Relaxed structures from a DFT study of the reaction O-H* + SiMe3(NC4H8) → O-SiMe3* + pyrrolidine (first ligand exchange) on hydroxylated monoclinic HfO2(-111), with 2.3 terminal OH and 2.3 bridging OH per nm²

They can include metastable forms and reference structures, such as a clean host or a free molecule. Learned potentials proposed many of the starting structures, and made any amorphous part.

A slab (C7H29Hf36NO78Si), relaxed in r2SCAN+rVV10 with the first 45 atoms held:
152
Lattice="11.8704 0 0 -4.9449 11.0328 0 0 0 30" pbc="T T F"
H 5.751 0.775 6.004
H 0.148 4.439 6
H 6.411 8.122 6.001
O 6.536 0.742 6.556
O 0.933 4.409 6.553
O 7.196 8.091 6.554
H 7.313 2.317 6.789
H 1.708 5.995 6.787
H -3.897 9.674 6.787
O 7.827 3.063 7.194
O 2.221 6.74 7.193
O -3.384 10.418 7.194
O 10.59 0.437 7.717
O 4.985 4.115 7.717
O -0.62 7.793 7.717
O 4.18 0.523 7.891
O -1.425 4.201 7.891
O 4.84 7.878 7.891
O 1.743 1.992 8.309
Hf 9.5 2.307 8.263
O 8.008 5.67 8.308
Hf 3.895 5.984 8.263
O 2.403 9.348 8.307
Hf -1.71 9.662 8.263
Hf 6.26 0.164 8.485
O 8.253 0.694 8.528
Hf 3.756 2.563 8.468
Hf 0.655 3.841 8.484
O 2.648 4.372 8.528
Hf -1.849 6.241 8.467
Hf 6.92 7.519 8.484
O -2.957 8.05 8.527
Hf 4.416 9.918 8.467
Hf 0.508 0.409 8.787
Hf 6.774 4.087 8.787
Hf 1.168 7.764 8.787
O 5.817 2.115 9.188
O 0.213 5.793 9.187
O 6.478 9.47 9.187
O -0.555 2.245 9.378
O 5.71 5.923 9.378
O 0.105 9.6 9.378
O 8.502 3.201 9.729
O 2.897 6.879 9.728
O -2.708 10.556 9.728
O 3.698 2.765 10.435
O -1.907 6.444 10.434
O 4.359 10.12 10.435
O 6.613 0.149 10.787
O 1.007 3.825 10.787
O 7.274 7.503 10.789
O 0.206 0.299 10.938
O 6.47 3.975 10.937
O 0.865 7.657 10.94
Hf 5.491 1.976 11.295
Hf -0.116 5.656 11.296
Hf 6.153 9.332 11.297
Hf -0.268 2.276 11.545
Hf 5.997 5.953 11.545
O 4.224 0.413 11.615
O -1.38 4.089 11.62
O 4.887 7.769 11.622
Hf 0.392 9.635 11.558
O 9.624 1.682 11.674
O 4.019 5.359 11.673
O -1.582 9.036 11.685
Hf 8.511 3.493 11.752
Hf 2.906 7.173 11.75
Hf -2.696 10.849 11.754
Hf 8.361 0.12 11.985
Hf 2.755 3.798 11.984
Hf -2.848 7.472 11.989
O 1.769 1.792 12.357
O 8.034 5.468 12.355
O 2.431 9.15 12.355
O 7.233 1.949 12.508
O 1.63 5.631 12.502
O -3.968 9.308 12.504
O 4.552 3.007 12.846
O -1.057 6.677 12.847
O 5.216 10.371 12.843
O -0.282 2.528 13.579
O 5.979 6.194 13.576
O 0.386 9.913 13.59
O 8.8 3.517 13.922
O 3.201 7.199 13.92
O -2.403 10.889 13.937
O 2.42 3.667 14.076
O -3.189 7.323 14.082
O 3.093 11.015 14.083
Hf 1.471 1.681 14.509
Hf 7.732 5.354 14.51
Hf 2.133 9.036 14.505
O 6.252 8.741 14.713
O 5.594 1.391 14.769
Hf 7.589 1.922 14.809
Hf 4.493 3.219 14.807
O -0.009 5.064 14.755
Hf 1.982 5.607 14.802
Hf -1.115 6.885 14.814
Hf -3.616 9.271 14.812
Hf 5.16 10.562 14.807
O 0.247 0.088 15.024
Hf -1.262 3.461 15.035
O 6.51 3.769 15.018
Hf 5.008 7.144 15.031
O 0.904 7.449 14.992
Hf -0.606 10.827 15.075
O 9.665 1.566 15.416
O 4.053 5.245 15.414
O -1.537 8.908 15.356
O 3.258 1.695 15.559
O -2.347 5.328 15.572
O 3.93 9.018 15.573
O 0.417 2.712 16.107
O 6.684 6.396 16.098
O 1.12 10.055 16.095
H 0.936 3.464 16.496
H 7.199 7.175 16.464
H 1.631 10.81 16.493
O 7.32 1.324 16.744
O 1.703 5.03 16.743
O 7.965 8.649 16.71
H 8.131 1.276 17.257
H 2.514 4.978 17.256
H -0.872 7.404 17.271
H -3.175 8.505 17.35
H -2.186 10.857 17.351
H -0.49 10.306 17.667
H 8.892 5.593 17.94
C -1.383 10.779 18.092
H -0.544 5.221 18.214
H 3.821 0.756 18.413
C -0.914 7.364 18.375
H 0.017 7.836 18.707
C -2.571 5.749 18.942
C -1.056 5.927 18.869
N -2.113 8.072 18.856
H -4.409 10.086 19.138
H 7.802 7.325 19.216
C -3.033 7.096 19.483
Si -2.006 9.693 19.485
H 8.989 4.917 19.576
H -0.619 5.836 19.868
C -3.725 10.209 19.981
H 1.206 0.227 20.278
H -2.955 7.113 20.58
H 0.194 9.529 20.643
H -4.106 9.622 20.82
C -0.824 9.801 20.931
H -0.789 10.818 21.332
H -1.131 9.137 21.743

A slab (C7H29Hf36NO78Si), relaxed in r2SCAN+rVV10 with the first 45 atoms held:
152
Lattice="11.8704 0 0 -4.9449 11.0328 0 0 0 30" pbc="T T F"
H 5.751 0.775 6.004
H 0.148 4.439 6
H 6.411 8.122 6.001
O 6.536 0.742 6.556
O 0.933 4.409 6.553
O 7.196 8.091 6.554
H 7.313 2.317 6.789
H 1.708 5.995 6.787
H -3.897 9.674 6.787
O 7.827 3.063 7.194
O 2.221 6.74 7.193
O -3.384 10.418 7.194
O 10.59 0.437 7.717
O 4.985 4.115 7.717
O -0.62 7.793 7.717
O 4.18 0.523 7.891
O -1.425 4.201 7.891
O 4.84 7.878 7.891
O 1.743 1.992 8.309
Hf 9.5 2.307 8.263
O 8.008 5.67 8.308
Hf 3.895 5.984 8.263
O 2.403 9.348 8.307
Hf -1.71 9.662 8.263
Hf 6.26 0.164 8.485
O 8.253 0.694 8.528
Hf 3.756 2.563 8.468
Hf 0.655 3.841 8.484
O 2.648 4.372 8.528
Hf -1.849 6.241 8.467
Hf 6.92 7.519 8.484
O -2.957 8.05 8.527
Hf 4.416 9.918 8.467
Hf 0.508 0.409 8.787
Hf 6.774 4.087 8.787
Hf 1.168 7.764 8.787
O 5.817 2.115 9.188
O 0.213 5.793 9.187
O 6.478 9.47 9.187
O -0.555 2.245 9.378
O 5.71 5.923 9.378
O 0.105 9.6 9.378
O 8.502 3.201 9.729
O 2.897 6.879 9.728
O -2.708 10.556 9.728
O 3.698 2.765 10.435
O -1.907 6.444 10.434
O 4.359 10.12 10.435
O 6.613 0.149 10.787
O 1.007 3.825 10.787
O 7.274 7.502 10.788
O 0.206 0.299 10.938
O 6.47 3.975 10.938
O 0.865 7.656 10.94
Hf 5.491 1.976 11.295
Hf -0.115 5.655 11.296
Hf 6.153 9.332 11.297
Hf -0.268 2.276 11.545
Hf 5.997 5.953 11.545
O 4.224 0.413 11.616
O -1.38 4.09 11.62
O 4.887 7.768 11.622
Hf 0.392 9.635 11.559
O 9.624 1.682 11.674
O 4.019 5.359 11.672
O -1.582 9.036 11.685
Hf 8.51 3.493 11.752
Hf 2.906 7.173 11.75
Hf -2.696 10.849 11.755
Hf 8.361 0.12 11.985
Hf 2.755 3.798 11.984
Hf -2.849 7.472 11.988
O 1.769 1.792 12.357
O 8.034 5.468 12.354
O 2.43 9.15 12.355
O 7.233 1.949 12.508
O 1.63 5.631 12.502
O -3.968 9.307 12.503
O 4.552 3.007 12.846
O -1.057 6.678 12.847
O 5.216 10.371 12.843
O -0.282 2.527 13.579
O 5.979 6.193 13.576
O 0.386 9.912 13.591
O 8.8 3.517 13.922
O 3.201 7.199 13.92
O -2.403 10.888 13.938
O 2.419 3.666 14.076
O -3.189 7.323 14.082
O 3.093 11.015 14.083
Hf 1.47 1.68 14.509
Hf 7.732 5.354 14.51
Hf 2.133 9.036 14.506
O 6.252 8.74 14.711
O 5.594 1.391 14.77
Hf 7.588 1.922 14.809
Hf 4.493 3.219 14.807
O -0.009 5.064 14.754
Hf 1.982 5.606 14.803
Hf -1.115 6.885 14.813
Hf -3.616 9.27 14.811
Hf 5.16 10.561 14.806
O 0.247 0.088 15.024
Hf -1.262 3.461 15.036
O 6.51 3.768 15.017
Hf 5.008 7.144 15.031
O 0.904 7.448 14.994
Hf -0.606 10.827 15.077
O 9.664 1.566 15.415
O 4.052 5.245 15.414
O -1.537 8.907 15.357
O 3.258 1.695 15.558
O -2.347 5.329 15.573
O 3.931 9.017 15.573
O 0.416 2.711 16.108
O 6.684 6.396 16.098
O 1.121 10.054 16.095
H 0.935 3.463 16.497
H 7.198 7.175 16.464
H 1.632 10.809 16.493
O 7.32 1.326 16.744
O 1.701 5.027 16.743
O 7.964 8.649 16.708
H 8.13 1.278 17.258
H 2.512 4.974 17.257
H -0.851 7.433 17.299
H -2.174 10.882 17.345
H -3.178 8.506 17.351
H -0.498 10.278 17.663
H 8.885 5.612 17.937
C -1.374 10.779 18.087
H -0.554 5.237 18.225
H 3.861 0.747 18.408
C -0.917 7.381 18.4
H 0.006 7.849 18.759
C 9.286 5.763 18.942
C -1.069 5.94 18.882
N -2.127 8.085 18.862
H -4.43 10.086 19.071
H 7.788 7.339 19.215
C -3.049 7.109 19.485
Si -2.035 9.713 19.479
H 8.97 4.929 19.57
H -0.64 5.838 19.883
C -3.765 10.236 19.925
H 1.156 0.263 20.19
H -2.975 7.123 20.583
H 0.139 9.573 20.685
H -4.162 9.673 20.772
C -0.888 9.835 20.951
H -0.872 10.853 21.35
H -1.205 9.17 21.758

A slab (C7H29Hf36NO78Si), relaxed in r2SCAN+rVV10 with the first 45 atoms held:
152
Lattice="11.8704 0 0 -4.9449 11.0328 0 0 0 30" pbc="T T F"
H 5.751 0.775 6.004
H 0.148 4.439 6
H 6.411 8.122 6.001
O 6.536 0.742 6.556
O 0.933 4.409 6.553
O 7.196 8.091 6.554
H 7.313 2.317 6.789
H 1.708 5.995 6.787
H -3.897 9.674 6.787
O 7.827 3.063 7.194
O 2.221 6.74 7.193
O -3.384 10.418 7.194
O 10.59 0.437 7.717
O 4.985 4.115 7.717
O -0.62 7.793 7.717
O 4.18 0.523 7.891
O -1.425 4.201 7.891
O 4.84 7.878 7.891
O 1.743 1.992 8.309
Hf 9.5 2.307 8.263
O 8.008 5.67 8.308
Hf 3.895 5.984 8.263
O 2.403 9.348 8.307
Hf -1.71 9.662 8.263
Hf 6.26 0.164 8.485
O 8.253 0.694 8.528
Hf 3.756 2.563 8.468
Hf 0.655 3.841 8.484
O 2.648 4.372 8.528
Hf -1.849 6.241 8.467
Hf 6.92 7.519 8.484
O -2.957 8.05 8.527
Hf 4.416 9.918 8.467
Hf 0.508 0.409 8.787
Hf 6.774 4.087 8.787
Hf 1.168 7.764 8.787
O 5.817 2.115 9.188
O 0.213 5.793 9.187
O 6.478 9.47 9.187
O -0.555 2.245 9.378
O 5.71 5.923 9.378
O 0.105 9.6 9.378
O 8.502 3.201 9.729
O 2.897 6.879 9.728
O -2.708 10.556 9.728
O 3.698 2.766 10.436
O -1.906 6.444 10.435
O 4.358 10.12 10.434
O 6.613 0.15 10.785
O 1.008 3.825 10.788
O 7.273 7.5 10.787
O 0.206 0.301 10.937
O 6.47 3.976 10.938
O 0.866 7.654 10.939
Hf 5.49 1.978 11.297
Hf -0.115 5.655 11.297
Hf 6.152 9.332 11.297
Hf -0.268 2.276 11.548
Hf 5.998 5.952 11.547
Hf 0.394 9.632 11.545
O 4.225 0.414 11.619
O -1.38 4.091 11.622
O 4.887 7.768 11.624
O 9.624 1.684 11.675
O 4.019 5.358 11.675
O -1.581 9.037 11.681
Hf 8.511 3.496 11.752
Hf 2.907 7.171 11.752
Hf -2.699 10.85 11.753
Hf 8.361 0.12 11.984
Hf 2.754 3.795 11.989
Hf -2.85 7.474 11.987
O 1.769 1.794 12.36
O 8.035 5.47 12.357
O 2.434 9.148 12.354
O 7.236 1.952 12.507
O 1.631 5.628 12.506
O -3.97 9.306 12.495
O -1.057 6.68 12.848
O 5.214 10.375 12.841
O 4.55 3.008 12.851
O -0.281 2.528 13.583
O 5.98 6.192 13.579
O 0.393 9.903 13.573
O 8.801 3.523 13.925
O 3.199 7.201 13.923
O -2.413 10.886 13.926
O 2.422 3.657 14.089
O -3.185 7.328 14.083
O 3.089 11.013 14.083
Hf 1.47 1.678 14.518
Hf 7.733 5.357 14.517
Hf 2.134 9.037 14.509
O 5.595 1.393 14.745
O -0.011 5.068 14.75
O 6.245 8.741 14.697
Hf 7.589 1.925 14.806
Hf 4.493 3.211 14.815
Hf 1.983 5.605 14.806
Hf -1.117 6.888 14.812
Hf -3.621 9.274 14.816
Hf 5.156 10.563 14.806
O 0.24 0.091 15.022
Hf -1.261 3.465 15.039
O 6.508 3.77 15.019
Hf 5.009 7.144 15.033
O 0.903 7.451 14.989
Hf -0.601 10.821 15.031
O 9.661 1.568 15.413
O 4.052 5.243 15.412
O -1.534 8.921 15.371
O 3.263 1.665 15.581
O -2.345 5.337 15.583
O 3.926 9.02 15.58
O 0.416 2.714 16.109
O 6.685 6.403 16.099
O 1.082 10.065 16.097
H 0.93 3.462 16.509
H 7.203 7.173 16.475
H 1.597 10.819 16.494
O 7.306 1.322 16.734
O 1.691 5.043 16.745
O 7.955 8.67 16.695
H 8.104 1.273 17.266
H 2.489 4.996 17.278
H -0.155 7.689 17.315
H -3.23 8.65 17.412
H -0.957 9.845 17.932
H 1.064 0.094 18.134
H -2.618 6.554 18.24
C -0.073 7.902 18.386
H 0.985 8.077 18.583
C -0.946 9.1 18.734
H 6.449 8.532 18.797
H -0.414 5.789 18.86
N -2.296 8.537 18.942
H 2.41 0.627 19.149
C -2.185 7.066 19.111
C 1.434 0.135 19.162
C -0.687 6.783 19.218
H -0.565 9.598 19.637
H 0.757 0.776 19.732
C 6.783 8.612 19.833
Si -3.428 9.46 19.909
H -2.732 6.718 19.992
H -0.362 6.874 20.259
H 6.812 7.608 20.26
H 6.037 9.184 20.392
C -2.852 9.559 21.69
H -1.888 10.064 21.778
H -2.749 8.565 22.131
H -3.569 10.115 22.3

A slab (C7H29Hf36NO78Si), relaxed in r2SCAN+rVV10 with the first 45 atoms held:
152
Lattice="11.8704 0 0 -4.9449 11.0328 0 0 0 30" pbc="T T F"
H 5.751 0.775 6.004
H 0.148 4.439 6
H 6.411 8.122 6.001
O 6.536 0.742 6.556
O 0.933 4.409 6.553
O 7.196 8.091 6.554
H 7.313 2.317 6.789
H 1.708 5.995 6.787
H -3.897 9.674 6.787
O 7.827 3.063 7.194
O 2.221 6.74 7.193
O -3.384 10.418 7.194
O 10.59 0.437 7.717
O 4.985 4.115 7.717
O -0.62 7.793 7.717
O 4.18 0.523 7.891
O -1.425 4.201 7.891
O 4.84 7.878 7.891
O 1.743 1.992 8.309
Hf 9.5 2.307 8.263
O 8.008 5.67 8.308
Hf 3.895 5.984 8.263
O 2.403 9.348 8.307
Hf -1.71 9.662 8.263
Hf 6.26 0.164 8.485
O 8.253 0.694 8.528
Hf 3.756 2.563 8.468
Hf 0.655 3.841 8.484
O 2.648 4.372 8.528
Hf -1.849 6.241 8.467
Hf 6.92 7.519 8.484
O -2.957 8.05 8.527
Hf 4.416 9.918 8.467
Hf 0.508 0.409 8.787
Hf 6.774 4.087 8.787
Hf 1.168 7.764 8.787
O 5.817 2.116 9.188
O 0.213 5.793 9.187
O 6.478 9.47 9.187
O -0.556 2.245 9.378
O 5.71 5.923 9.378
O 0.104 9.6 9.378
O 8.502 3.201 9.728
O 2.897 6.879 9.728
O -2.708 10.556 9.728
O 3.697 2.764 10.434
O -1.904 6.443 10.433
O 4.358 10.116 10.433
O 6.613 0.146 10.784
O 1.009 3.828 10.789
O 7.271 7.505 10.794
O 0.204 0.297 10.936
O 6.469 3.982 10.946
O 0.866 7.652 10.939
Hf 5.493 1.979 11.294
Hf -0.113 5.656 11.294
Hf 6.154 9.328 11.291
Hf -0.269 2.275 11.542
Hf 0.39 9.63 11.54
O 4.225 0.412 11.615
O -1.38 4.091 11.617
Hf 5.991 5.962 11.598
O 4.885 7.767 11.616
O 9.624 1.68 11.669
Hf 8.509 3.497 11.746
O 4.019 5.355 11.688
O -1.587 9.038 11.672
Hf -2.699 10.85 11.75
Hf 2.918 7.171 11.758
Hf 8.361 0.121 11.976
Hf 2.757 3.788 11.982
Hf -2.85 7.476 11.981
O 8.037 5.477 12.348
O 1.769 1.789 12.35
O 2.431 9.145 12.35
O 7.235 1.953 12.496
O 1.637 5.632 12.512
O -3.979 9.307 12.512
O 4.548 2.997 12.847
O -1.049 6.691 12.838
O 5.216 10.355 12.841
O -0.286 2.517 13.57
O 5.975 6.226 13.634
O 0.38 9.888 13.572
O 8.803 3.515 13.911
O -2.405 10.875 13.921
O 3.215 7.21 13.955
O 2.419 3.643 14.071
O -3.168 7.341 14.077
O 3.078 11.026 14.062
Hf 1.466 1.678 14.51
Hf 7.729 5.359 14.485
Hf 2.13 9.033 14.488
O 5.595 1.386 14.747
O -0.011 5.062 14.709
Hf 7.589 1.926 14.792
Hf 4.488 3.205 14.81
Hf 1.987 5.597 14.768
Hf -1.109 6.879 14.801
O 6.257 8.748 14.837
Hf -3.618 9.277 14.799
Hf 5.159 10.579 14.793
O 0.247 0.09 15.005
Hf -1.26 3.466 15.025
O 6.507 3.767 14.995
O 0.905 7.44 15.016
Hf -0.6 10.818 15.033
Hf 4.983 7.16 15.226
O 9.655 1.564 15.409
O 4.038 5.221 15.399
O -1.53 8.921 15.403
O 3.907 9.072 15.532
O 3.258 1.659 15.577
O -2.332 5.334 15.565
O 0.402 2.699 16.087
O 6.797 6.366 16.085
O 1.085 10.064 16.106
H 0.925 3.472 16.46
H 7.319 7.108 16.481
H 1.595 10.826 16.485
O 7.307 1.36 16.738
O 1.669 4.903 16.682
O -3.805 8.698 16.753
H 2.662 7.455 16.982
H 5.704 4.105 17.195
H 2.496 4.788 17.155
H -2.947 8.652 17.184
H 8.119 1.325 17.252
H 5.876 9.082 17.486
H 3.664 10.083 17.63
N 4.676 7.306 17.708
C 3.187 7.324 17.933
H 4.1 3.995 17.984
C 5.148 4.271 18.119
C 5.183 8.652 18.209
H 7.849 5.595 18.321
H 2.84 6.376 18.344
C 3.961 9.513 18.51
Si 5.443 6.007 18.735
H 1.867 8.883 18.668
H 7.606 7.279 18.761
C 2.872 8.5 18.848
H 5.557 3.589 18.871
C 7.28 6.26 18.972
H 5.763 8.509 19.127
H 4.158 10.21 19.326
H 2.943 8.193 19.893
H 7.54 6.033 20.01
C 4.67 6.125 20.445
H 3.594 5.944 20.462
H 4.859 7.085 20.931
H 5.136 5.356 21.067

A slab (C3H20Hf36O78Si), relaxed in r2SCAN+rVV10 with the first 45 atoms held:
138
Lattice="11.8704 0 0 -4.9449 11.0328 0 0 0 30" pbc="T T F"
H 5.751 0.775 6.004
H 0.148 4.439 6
H 6.411 8.122 6.001
O 6.536 0.742 6.556
O 0.933 4.409 6.553
O 7.196 8.091 6.554
H 7.313 2.317 6.789
H 1.708 5.995 6.787
H -3.897 9.674 6.787
O 7.827 3.063 7.194
O 2.221 6.74 7.193
O -3.384 10.418 7.194
O 10.59 0.437 7.717
O 4.985 4.115 7.717
O -0.62 7.793 7.717
O 4.18 0.523 7.891
O -1.425 4.201 7.891
O 4.84 7.878 7.891
O 1.743 1.992 8.309
Hf 9.5 2.307 8.263
O 8.008 5.67 8.308
Hf 3.895 5.984 8.263
O 2.403 9.348 8.307
Hf -1.71 9.662 8.263
Hf 6.26 0.164 8.485
O 8.253 0.694 8.528
Hf 3.756 2.563 8.468
Hf 0.655 3.841 8.484
O 2.648 4.372 8.528
Hf -1.849 6.241 8.467
Hf 6.92 7.519 8.484
O -2.957 8.05 8.527
Hf 4.416 9.918 8.467
Hf 0.508 0.409 8.787
Hf 6.774 4.087 8.787
Hf 1.168 7.764 8.787
O 5.817 2.115 9.188
O 0.213 5.793 9.187
O 6.478 9.47 9.187
O -0.555 2.245 9.378
O 5.71 5.923 9.378
O 0.105 9.6 9.378
O 8.502 3.201 9.729
O 2.897 6.879 9.728
O -2.708 10.556 9.728
O 3.7 2.767 10.435
O -1.906 6.449 10.435
O 4.358 10.119 10.436
O 6.615 0.148 10.787
O 1.008 3.827 10.786
O 7.273 7.503 10.79
O 0.205 0.299 10.939
O 6.472 3.977 10.94
O 0.865 7.654 10.939
Hf 5.492 1.976 11.297
Hf -0.116 5.655 11.297
Hf 6.149 9.333 11.301
Hf -0.268 2.277 11.544
Hf 5.998 5.953 11.547
Hf 0.394 9.633 11.548
O 4.225 0.414 11.615
O -1.382 4.091 11.614
O 4.887 7.767 11.628
O 9.626 1.682 11.677
O 4.02 5.359 11.674
O -1.582 9.036 11.683
Hf 8.511 3.493 11.751
Hf 2.905 7.172 11.751
Hf -2.698 10.85 11.751
Hf 8.362 0.117 11.991
Hf 2.756 3.797 11.984
Hf -2.85 7.474 11.991
O 1.773 1.795 12.352
O 8.039 5.471 12.357
O 2.431 9.146 12.358
O 7.237 1.949 12.508
O 1.63 5.628 12.503
O -3.97 9.307 12.503
O 4.554 3.007 12.849
O 5.209 10.368 12.849
O -1.061 6.679 12.852
O -0.272 2.547 13.573
O 5.985 6.189 13.58
O 0.392 9.908 13.576
O 8.802 3.526 13.92
O 3.196 7.196 13.919
O -2.408 10.886 13.924
O 2.427 3.66 14.082
O -3.195 7.33 14.099
O 3.087 11.009 14.09
Hf 1.473 1.684 14.502
Hf 7.742 5.35 14.509
Hf 2.126 9.033 14.513
O -0.006 5.066 14.749
O 6.244 8.739 14.706
O 5.598 1.393 14.754
Hf 7.593 1.923 14.81
Hf 4.499 3.211 14.813
Hf 1.986 5.6 14.808
Hf -1.112 6.888 14.816
Hf -3.613 9.285 14.801
Hf 5.152 10.56 14.82
O 0.241 0.098 14.975
Hf -1.258 3.468 15.035
O 6.513 3.77 15.022
Hf 5.002 7.146 15.022
O 0.904 7.447 15.005
Hf -0.599 10.819 15.043
O 9.668 1.573 15.392
O 4.06 5.245 15.411
O -1.532 8.912 15.352
O 3.263 1.668 15.571
O -2.342 5.334 15.576
O 3.917 9.004 15.574
O 0.415 2.7 16.105
O 6.685 6.399 16.11
O 1.076 10.063 16.104
H 0.931 3.45 16.504
H 7.205 7.121 16.52
H 1.596 10.812 16.503
O 7.328 1.31 16.733
O 1.703 4.999 16.733
O -3.892 8.893 16.746
H 8.126 1.248 17.266
H 2.493 4.958 17.278
H 11.055 0.385 17.355
H 5.219 9.881 17.642
H 2.102 0.636 17.784
C 6.008 10.547 18.013
Si -4.222 9.64 18.163
H -1.89 10.369 18.527
C -2.864 10.868 18.53
H 5.66 10.926 18.979
H 6.744 7.621 19.284
H 1.958 0.31 19.507
C 7.533 8.346 19.501
H -3.398 7.794 19.587
H 7.316 8.79 20.475

A slab (C3H20Hf36O78Si), relaxed in r2SCAN+rVV10 with the first 45 atoms held:
138
Lattice="11.8704 0 0 -4.9449 11.0328 0 0 0 30" pbc="T T F"
H 5.751 0.775 6.004
H 0.148 4.439 6
H 6.411 8.122 6.001
O 6.536 0.742 6.556
O 0.933 4.409 6.553
O 7.196 8.091 6.554
H 7.313 2.317 6.789
H 1.708 5.995 6.787
H -3.897 9.674 6.787
O 7.827 3.063 7.194
O 2.221 6.74 7.193
O -3.384 10.418 7.194
O 10.59 0.437 7.717
O 4.985 4.115 7.717
O -0.62 7.793 7.717
O 4.18 0.523 7.891
O -1.425 4.201 7.891
O 4.84 7.878 7.891
O 1.743 1.992 8.309
Hf 9.5 2.307 8.263
O 8.008 5.67 8.308
Hf 3.895 5.984 8.263
O 2.403 9.348 8.307
Hf -1.71 9.662 8.263
Hf 6.26 0.164 8.485
O 8.253 0.694 8.528
Hf 3.756 2.563 8.468
Hf 0.655 3.841 8.484
O 2.648 4.372 8.528
Hf -1.849 6.241 8.467
Hf 6.92 7.519 8.484
O -2.957 8.05 8.527
Hf 4.416 9.918 8.467
Hf 0.508 0.409 8.787
Hf 6.774 4.087 8.787
Hf 1.168 7.764 8.787
O 5.817 2.115 9.188
O 0.213 5.793 9.187
O 6.478 9.47 9.187
O -0.555 2.245 9.378
O 5.71 5.923 9.378
O 0.105 9.6 9.378
O 8.502 3.201 9.729
O 2.897 6.879 9.728
O -2.708 10.556 9.728
O 3.699 2.768 10.434
O -1.906 6.448 10.437
O 4.36 10.119 10.436
O 6.614 0.147 10.785
O 1.006 3.828 10.786
O 7.276 7.503 10.791
O 0.206 0.298 10.939
O 6.47 3.976 10.938
O 0.865 7.656 10.94
Hf 5.49 1.977 11.296
Hf -0.116 5.656 11.298
Hf 6.153 9.331 11.297
Hf -0.268 2.277 11.545
Hf 5.998 5.954 11.546
O 4.222 0.415 11.612
O -1.381 4.089 11.619
O 4.887 7.768 11.621
Hf 0.393 9.634 11.551
O 9.626 1.679 11.674
O 4.02 5.361 11.676
O -1.583 9.037 11.688
Hf 8.511 3.491 11.751
Hf 2.905 7.173 11.751
Hf -2.698 10.852 11.752
Hf 8.36 0.117 11.986
Hf 2.755 3.799 11.984
Hf -2.847 7.471 11.995
O 1.77 1.797 12.352
O 8.036 5.467 12.356
O 2.433 9.148 12.356
O 7.234 1.947 12.503
O 1.63 5.632 12.502
O -3.97 9.306 12.51
O 4.551 3.009 12.845
O 5.215 10.363 12.848
O -1.06 6.676 12.856
O -0.281 2.53 13.577
O 5.984 6.205 13.578
O 0.401 9.925 13.576
O 8.801 3.511 13.917
O 3.199 7.202 13.923
O -2.413 10.896 13.927
O 2.423 3.666 14.079
O -3.194 7.323 14.097
O 3.091 11.015 14.085
Hf 1.47 1.686 14.508
Hf 7.737 5.347 14.505
Hf 2.129 9.039 14.511
O 5.596 1.397 14.749
O 6.26 8.743 14.746
Hf 7.59 1.922 14.808
Hf 4.495 3.218 14.808
O -0.008 5.063 14.75
Hf 1.983 5.605 14.808
Hf -1.115 6.88 14.823
Hf -3.61 9.282 14.803
Hf 5.159 10.565 14.811
O 0.247 0.092 15.019
Hf -1.261 3.46 15.039
O 6.509 3.771 15.013
Hf 5.004 7.145 15.032
O 0.903 7.45 15.002
Hf -0.601 10.833 15.047
O -1.518 8.918 15.306
O 9.666 1.564 15.414
O 4.06 5.249 15.411
O 3.263 1.685 15.562
O -2.35 5.313 15.566
O 3.925 9.02 15.573
O 0.419 2.711 16.104
O 6.686 6.39 16.107
O 1.085 10.064 16.1
H 0.933 3.464 16.501
H 7.205 7.131 16.493
H 1.599 10.814 16.505
O 7.308 1.328 16.735
O 1.703 5.013 16.735
O -3.786 8.742 16.742
H 8.102 1.286 17.276
H 2.495 4.969 17.277
H -0.71 7.619 17.491
H 2.508 0.225 17.641
H -0.896 10.337 17.671
H -2.044 6.46 17.786
C -1.59 7.401 18.11
Si -2.827 8.814 18.074
C -1.889 10.444 18.127
H -1.209 7.238 19.122
H -1.701 10.77 19.154
H 7.363 7.745 19.54
C 7.925 8.682 19.562
H 7.202 9.501 19.58
H -3.383 8.712 20.498
